Relaxed structures: ZnSe/ZnS0.5Se0.5 on GaAs(001)

Each layer is strained to the substrate's lattice, and an alloy is one quasirandom cell.

A superlattice of the two layers (S14Se34Zn48), relaxed in r2SCAN:
96
Lattice="7.9917 0 0 0 7.9917 0 0 0 32.9047" pbc="T T T"
Zn 0.002 3.992 0.633
Zn 7.981 0.008 0.651
Zn 4.012 0.054 0.688
Zn 3.997 3.946 0.667
Se 1.99 0.011 2.069
Se 6.007 0.011 2.094
Se 1.99 3.987 2.064
Se 6.005 3.987 2.067
Zn 1.987 1.999 3.496
Zn 6.007 2.006 3.504
Zn 1.999 5.994 3.474
Zn 5.997 5.988 3.484
Se 0.004 2 4.923
Se 3.995 2 4.902
Se 0.004 5.992 4.899
Se 3.995 5.992 4.895
Zn 0.002 4.003 6.327
Zn 3.996 3.998 6.319
Zn 0.001 7.985 6.324
Zn 3.996 7.99 6.316
Se 2.001 3.996 7.738
Se 5.993 3.996 7.738
Se 2 7.989 7.738
Se 5.993 7.989 7.738
Zn 1.998 1.998 9.154
Zn 5.994 1.997 9.156
Zn 1.998 5.991 9.156
Zn 5.994 5.992 9.158
Se 0.001 1.999 10.571
Se 3.994 1.998 10.57
Se 0.001 5.989 10.572
Se 3.994 5.989 10.568
Zn 3.994 3.995 11.99
Zn 7.99 3.993 11.995
Zn 0.006 7.99 11.983
Zn 3.988 7.987 11.979
Se 1.998 3.996 13.411
Se 5.989 3.996 13.408
Se 1.999 7.986 13.406
Se 5.99 7.985 13.381
Zn 2.009 1.995 14.822
Zn 5.976 1.979 14.802
Zn 1.994 5.992 14.835
Zn 5.992 6.005 14.817
Se 4.002 1.984 16.24
Se 7.978 1.984 16.207
Se 4.002 6.005 16.241
Se 7.979 6.005 16.239
Zn 4.057 3.996 17.635
Zn 7.928 3.978 17.612
Zn 7.981 0.017 17.658
Zn 3.995 7.989 17.682
S 1.983 0.012 18.938
S 5.998 0.01 18.939
Se 1.987 3.987 18.962
S 6.001 3.985 18.952
Zn 5.997 1.99 20.239
Zn 6.043 6 20.198
Zn 1.993 1.927 20.304
Zn 1.933 6.069 20.262
S 4.017 1.973 21.54
S 7.97 1.977 21.54
Se 4.011 6.015 21.571
S 7.964 6.018 21.551
Zn 7.926 0.01 22.848
Zn 7.986 3.991 22.783
Zn 4.07 0.076 22.923
Zn 4.004 3.916 22.856
Se 1.979 0.021 24.224
S 6.021 0.025 24.226
Se 1.976 3.971 24.228
Se 6.018 3.976 24.235
Zn 6.005 6.069 25.538
Zn 6.067 1.927 25.606
Zn 1.997 5.995 25.607
Zn 1.924 1.99 25.674
Se 4.018 1.976 26.973
S 7.968 1.974 26.983
Se 4.024 6.016 26.982
Se 7.972 6.013 26.988
Zn 7.916 3.922 28.292
Zn 4.003 0.007 28.425
Zn 7.985 0.069 28.362
Zn 4.077 3.989 28.357
Se 1.979 3.98 29.639
S 1.977 0.03 29.657
S 6.016 0.024 29.669
S 6.019 3.974 29.673
Zn 6.076 6.001 30.903
Zn 1.917 6.06 30.942
Zn 1.995 1.949 31.02
Zn 6.002 1.993 30.983
Se 4.006 6.005 32.24
S 4.008 1.989 32.263
S 7.985 1.991 32.274
S 7.982 6.007 32.274
